Relaxed structures: Pm-3m Cu3Au(100) on Pnma Co2Si(001)

4 cells of Cu3Au(100) on 3 of Co2Si(001), with [010] along [010]; the film is strained by −1.8% and −3.4% in the plane and +3.2% along its normal. The learned potential PET-MAD placed the film on the substrate, for up to three pairs of terminations. DFT then relaxed up to 6 Å on each side of the interface, with the rest of the substrate held and the rest of the film rigid, and the same atoms of each slab alone.

The interface (16 Au, 48 Co, 48 Cu and 24 Si atoms), relaxed in r2SCAN+rVV10:
136
Lattice="3.6593 0 0 0 14.3931 0 0 0 40.96" pbc="T T F"
Co 0.914 1.403 6.536
Co 0.914 6.2 6.536
Co 0.914 10.998 6.536
Si 0.912 3.732 6.689
Si 0.912 8.529 6.689
Si 0.912 13.327 6.689
Co 2.743 0.183 7.452
Co 2.743 4.981 7.452
Co 2.743 9.779 7.452
Co 2.741 2.614 7.806
Co 2.741 7.412 7.806
Co 2.741 12.209 7.806
Si 0.913 1.503 8.72
Si 0.913 6.301 8.72
Si 0.913 11.098 8.72
Co 0.914 3.973 8.983
Co 0.914 8.771 8.983
Co 0.914 13.568 8.983
Co 2.743 0.811 9.823
Co 2.743 5.609 9.823
Co 2.743 10.407 9.823
Si 2.745 3.324 10.105
Si 2.745 8.122 10.105
Si 2.745 12.92 10.105
Co 0.915 2.221 10.922
Co 0.915 7.018 10.922
Co 0.915 11.816 10.922
Co 0.914 4.617 11.354
Co 0.914 9.415 11.354
Co 0.914 14.213 11.354
Si 2.744 0.953 12.12
Si 2.744 5.751 12.12
Si 2.744 10.549 12.12
Co 2.744 3.225 12.406
Co 2.744 8.023 12.406
Co 2.744 12.82 12.406
Co 0.915 1.573 13.312
Co 0.915 6.37 13.312
Co 0.915 11.168 13.312
Si 0.915 3.844 13.598
Si 0.915 8.642 13.598
Si 0.915 13.44 13.598
Co 2.745 0.193 14.377
Co 2.745 5.004 14.377
Co 2.745 9.797 14.386
Co 2.745 2.595 14.795
Co 2.745 7.402 14.818
Co 2.745 12.191 14.821
Si 0.916 1.453 15.605
Si 0.916 6.275 15.623
Si 0.916 11.067 15.634
Co 0.916 3.986 15.877
Co 0.916 8.785 15.914
Co 0.916 13.569 15.915
Co 2.746 0.824 16.756
Co 2.746 5.63 16.762
Co 2.746 10.423 16.78
Si 2.746 3.317 17.005
Si 2.746 8.118 17.07
Si 2.746 12.92 17.072
Co 0.917 2.2 17.877
Co 0.917 6.975 17.926
Co 0.917 11.777 17.969
Co 0.917 4.609 18.244
Co 0.917 9.379 18.35
Co 0.918 14.197 18.34
Si 2.748 1.035 18.99
Si 2.746 5.779 19.039
Si 2.747 10.663 19.014
Co 2.748 3.381 19.243
Co 2.748 8.091 19.314
Co 2.747 12.891 19.309
Cu 0.921 1.701 20.328
Cu 0.919 11.781 20.641
Cu 0.921 4.485 20.778
Cu 0.92 8.226 20.939
Cu 2.755 0.021 21.121
Cu 2.752 9.887 21.119
Cu 2.752 6.484 21.189
Cu 2.752 2.721 21.437
Cu 2.753 11.968 22.556
Au 0.924 13.705 22.834
Au 0.923 10.169 22.939
Cu 2.753 4.704 22.985
Au 0.923 6.489 22.986
Cu 2.753 8.31 23.035
Au 0.923 2.897 23.105
Cu 2.754 1.084 23.291
Cu 0.924 4.739 24.924
Cu 2.754 6.526 24.915
Cu 0.924 8.339 24.89
Cu 2.754 10.149 24.876
Cu 0.925 11.912 24.855
Cu 2.754 13.59 24.854
Cu 0.924 1.044 24.953
Cu 2.754 2.942 24.973
Cu 2.754 1.108 26.828
Au 0.924 2.908 26.828
Cu 2.754 4.707 26.828
Au 0.924 6.506 26.828
Cu 2.754 8.305 26.828
Au 0.924 10.104 26.828
Cu 2.754 11.903 26.828
Au 0.924 13.702 26.828
Cu 0.924 1.108 28.75
Cu 2.754 2.908 28.75
Cu 0.924 4.707 28.75
Cu 2.754 6.506 28.75
Cu 0.924 8.305 28.75
Cu 2.754 10.104 28.75
Cu 0.924 11.903 28.75
Cu 2.754 13.702 28.75
Cu 2.754 1.107 30.66
Au 0.923 2.907 30.651
Cu 2.754 4.706 30.66
Au 0.923 6.505 30.651
Cu 2.754 8.304 30.66
Au 0.923 10.103 30.651
Cu 2.754 11.902 30.66
Au 0.923 13.702 30.651
Cu 0.927 1.105 32.569
Cu 2.756 2.905 32.565
Cu 0.927 4.704 32.569
Cu 2.756 6.503 32.565
Cu 0.927 8.302 32.569
Cu 2.756 10.102 32.565
Cu 0.927 11.9 32.569
Cu 2.756 13.7 32.565
Cu 2.755 1.105 34.356
Cu 2.755 4.703 34.356
Cu 2.755 8.302 34.356
Cu 2.755 11.9 34.356
Au 0.923 2.905 34.501
Au 0.923 6.503 34.501
Au 0.923 10.101 34.501
Au 0.923 13.7 34.501

The strained slab of Pm-3m Cu3Au(100) alone (16 Au and 48 Cu atoms), relaxed in r2SCAN+rVV10:
64
Lattice="3.6593 0 0 0 14.3931 0 0 0 26.88" pbc="T T F"
Cu 0.932 1.121 6.736
Cu 2.762 2.919 6.746
Cu 0.932 4.719 6.736
Cu 2.762 6.518 6.746
Cu 0.932 8.317 6.736
Cu 2.762 10.116 6.746
Cu 0.932 11.916 6.736
Cu 2.762 13.714 6.746
Cu 2.762 1.121 8.598
Au 0.932 2.92 8.616
Cu 2.762 4.72 8.598
Au 0.932 6.519 8.616
Cu 2.762 8.318 8.598
Au 0.932 10.117 8.616
Cu 2.762 11.916 8.598
Au 0.932 13.715 8.616
Cu 0.932 1.122 10.53
Cu 2.762 2.921 10.533
Cu 0.932 4.72 10.53
Cu 2.762 6.52 10.533
Cu 0.932 8.318 10.53
Cu 2.762 10.118 10.533
Cu 0.932 11.917 10.53
Cu 2.762 13.716 10.533
Cu 2.764 1.122 12.459
Au 0.934 2.921 12.459
Cu 2.764 4.721 12.459
Au 0.934 6.52 12.459
Cu 2.764 8.319 12.459
Au 0.934 10.118 12.459
Cu 2.764 11.917 12.459
Au 0.934 13.716 12.459
Cu 0.934 1.122 14.382
Cu 2.764 2.921 14.382
Cu 0.934 4.721 14.382
Cu 2.764 6.52 14.382
Cu 0.934 8.319 14.382
Cu 2.764 10.118 14.382
Cu 0.934 11.917 14.382
Cu 2.764 13.716 14.382
Cu 2.764 1.121 16.292
Au 0.933 2.921 16.282
Cu 2.764 4.72 16.292
Au 0.933 6.519 16.282
Cu 2.764 8.318 16.292
Au 0.933 10.117 16.282
Cu 2.764 11.916 16.292
Au 0.933 13.716 16.282
Cu 0.936 1.119 18.201
Cu 2.765 2.919 18.197
Cu 0.936 4.718 18.201
Cu 2.765 6.517 18.197
Cu 0.936 8.316 18.201
Cu 2.765 10.116 18.197
Cu 0.936 11.914 18.201
Cu 2.765 13.714 18.197
Cu 2.764 1.119 19.988
Cu 2.764 4.717 19.988
Cu 2.764 8.316 19.988
Cu 2.764 11.914 19.988
Au 0.933 2.919 20.133
Au 0.933 6.517 20.133
Au 0.933 10.115 20.133
Au 0.933 13.714 20.133

The interface (16 Au, 48 Co, 48 Cu and 24 Si atoms), relaxed in r2SCAN+rVV10:
136
Lattice="3.6593 0 0 0 14.3931 0 0 0 40.96" pbc="T T F"
Co 0.914 1.403 6.52
Co 0.914 6.2 6.52
Co 0.914 10.998 6.52
Si 0.912 3.732 6.672
Si 0.912 8.529 6.672
Si 0.912 13.327 6.672
Co 2.743 0.183 7.436
Co 2.743 4.981 7.436
Co 2.743 9.779 7.436
Co 2.741 2.614 7.79
Co 2.741 7.412 7.79
Co 2.741 12.209 7.79
Si 0.913 1.503 8.704
Si 0.913 6.301 8.704
Si 0.913 11.098 8.704
Co 0.914 3.973 8.966
Co 0.914 8.771 8.966
Co 0.914 13.568 8.966
Co 2.743 0.811 9.807
Co 2.743 5.609 9.807
Co 2.743 10.407 9.807
Si 2.745 3.324 10.089
Si 2.745 8.122 10.089
Si 2.745 12.92 10.089
Co 0.915 2.221 10.906
Co 0.915 7.018 10.906
Co 0.915 11.816 10.906
Co 0.914 4.617 11.338
Co 0.914 9.415 11.338
Co 0.914 14.213 11.338
Si 2.744 0.953 12.104
Si 2.744 5.751 12.104
Si 2.744 10.549 12.104
Co 2.744 3.225 12.39
Co 2.744 8.023 12.39
Co 2.744 12.82 12.39
Co 0.915 1.573 13.295
Co 0.915 6.37 13.295
Co 0.915 11.168 13.295
Si 0.915 3.844 13.581
Si 0.915 8.642 13.581
Si 0.915 13.44 13.581
Co 2.744 0.198 14.364
Co 2.745 5.001 14.353
Co 2.744 9.801 14.373
Co 2.745 2.594 14.786
Co 2.745 7.405 14.8
Co 2.745 12.193 14.802
Si 0.915 1.461 15.6
Si 0.915 6.276 15.599
Si 0.915 11.069 15.624
Co 0.915 3.986 15.863
Co 0.915 8.789 15.896
Co 0.915 13.573 15.889
Co 2.745 5.617 16.723
Co 2.745 0.826 16.754
Co 2.745 10.435 16.782
Si 2.745 3.304 16.998
Si 2.745 12.913 17.049
Si 2.745 8.131 17.058
Co 0.916 2.183 17.886
Co 0.916 6.963 17.891
Co 0.915 11.778 17.959
Co 0.916 4.594 18.232
Co 0.915 14.215 18.249
Co 0.916 9.372 18.323
Si 2.745 1.05 19.037
Si 2.745 5.785 18.965
Si 2.746 10.594 19.038
Co 2.746 3.361 19.222
Co 2.746 8.008 19.294
Co 2.745 12.939 19.299
Au 0.917 11.36 20.79
Au 0.918 0.209 20.894
Au 0.917 3.983 20.972
Au 0.917 7.669 21.068
Cu 2.747 9.521 21.23
Cu 2.747 2.091 21.256
Cu 2.747 5.829 21.301
Cu 2.747 12.965 21.635
Cu 0.918 2.192 22.985
Cu 2.747 3.984 23.003
Cu 0.917 5.804 23.036
Cu 2.747 7.641 23.042
Cu 0.918 9.44 23.007
Cu 2.748 0.467 23.097
Cu 2.748 11.115 23.104
Cu 0.918 12.986 23.155
Cu 2.748 5.802 24.947
Au 0.918 0.432 24.995
Cu 2.748 2.227 24.961
Au 0.918 4.008 24.956
Au 0.918 7.6 24.969
Cu 2.748 9.383 24.976
Au 0.918 11.181 25.007
Cu 2.748 13.003 24.974
Cu 2.748 0.407 26.901
Cu 0.918 2.206 26.901
Cu 2.748 4.005 26.901
Cu 0.918 5.804 26.901
Cu 2.748 7.603 26.901
Cu 0.918 9.402 26.901
Cu 2.748 11.202 26.901
Cu 0.918 13.001 26.901
Au 0.918 0.407 28.824
Cu 2.748 2.206 28.824
Au 0.918 4.005 28.824
Cu 2.748 5.804 28.824
Au 0.918 7.603 28.824
Cu 2.748 9.402 28.824
Au 0.918 11.202 28.824
Cu 2.748 13.001 28.824
Cu 2.746 0.406 30.733
Cu 0.91 2.205 30.734
Cu 2.746 4.004 30.733
Cu 0.91 5.804 30.734
Cu 2.746 7.602 30.733
Cu 0.91 9.402 30.734
Cu 2.746 11.2 30.733
Cu 0.91 13 30.734
Au 0.918 0.407 32.649
Au 0.918 4.005 32.649
Au 0.918 7.603 32.649
Au 0.918 11.201 32.649
Cu 2.746 2.205 32.659
Cu 2.746 5.803 32.659
Cu 2.746 9.402 32.659
Cu 2.746 13 32.659
Cu 2.747 0.402 34.523
Cu 0.917 2.203 34.535
Cu 2.747 4 34.523
Cu 0.917 5.801 34.535
Cu 2.747 7.599 34.523
Cu 0.917 9.4 34.535
Cu 2.747 11.197 34.523
Cu 0.917 12.998 34.535

The strained slab of Pm-3m Cu3Au(100) alone (16 Au and 48 Cu atoms), relaxed in r2SCAN+rVV10:
64
Lattice="3.6593 0 0 0 14.3931 0 0 0 26.88" pbc="T T F"
Au 0.922 0.416 6.725
Au 0.922 4.015 6.725
Au 0.922 7.613 6.725
Au 0.922 11.211 6.725
Cu 2.751 2.216 6.861
Cu 2.752 5.814 6.86
Cu 2.752 9.412 6.86
Cu 2.752 13.01 6.86
Cu 2.752 0.416 8.654
Cu 0.922 2.216 8.652
Cu 2.752 4.015 8.654
Cu 0.922 5.814 8.651
Cu 2.752 7.613 8.653
Cu 0.922 9.412 8.651
Cu 2.752 11.211 8.653
Cu 0.922 13.01 8.651
Au 0.922 0.417 10.577
Cu 2.752 2.216 10.556
Au 0.922 4.015 10.577
Cu 2.752 5.814 10.556
Au 0.923 7.614 10.577
Cu 2.752 9.413 10.555
Au 0.923 11.212 10.577
Cu 2.752 13.011 10.556
Cu 2.752 0.417 12.501
Cu 0.923 2.216 12.501
Cu 2.752 4.016 12.501
Cu 0.923 5.815 12.501
Cu 2.752 7.614 12.501
Cu 0.923 9.413 12.501
Cu 2.752 11.212 12.501
Cu 0.923 13.011 12.501
Au 0.923 0.417 14.423
Cu 2.752 2.216 14.423
Au 0.923 4.016 14.423
Cu 2.752 5.815 14.423
Au 0.923 7.614 14.423
Cu 2.752 9.413 14.423
Au 0.923 11.212 14.423
Cu 2.752 13.011 14.423
Cu 2.75 0.416 16.333
Cu 0.915 2.216 16.333
Cu 2.75 4.014 16.333
Cu 0.915 5.814 16.333
Cu 2.75 7.612 16.333
Cu 0.915 9.412 16.333
Cu 2.75 11.211 16.333
Cu 0.915 13.011 16.333
Au 0.923 0.417 18.248
Au 0.923 4.015 18.248
Au 0.923 7.614 18.248
Au 0.923 11.212 18.248
Cu 2.751 2.215 18.259
Cu 2.751 5.814 18.259
Cu 2.751 9.412 18.259
Cu 2.751 13.01 18.259
Cu 2.751 0.413 20.123
Cu 0.921 2.213 20.134
Cu 2.751 4.011 20.123
Cu 0.921 5.812 20.134
Cu 2.751 7.609 20.123
Cu 0.921 9.41 20.134
Cu 2.751 11.207 20.123
Cu 0.921 13.008 20.134
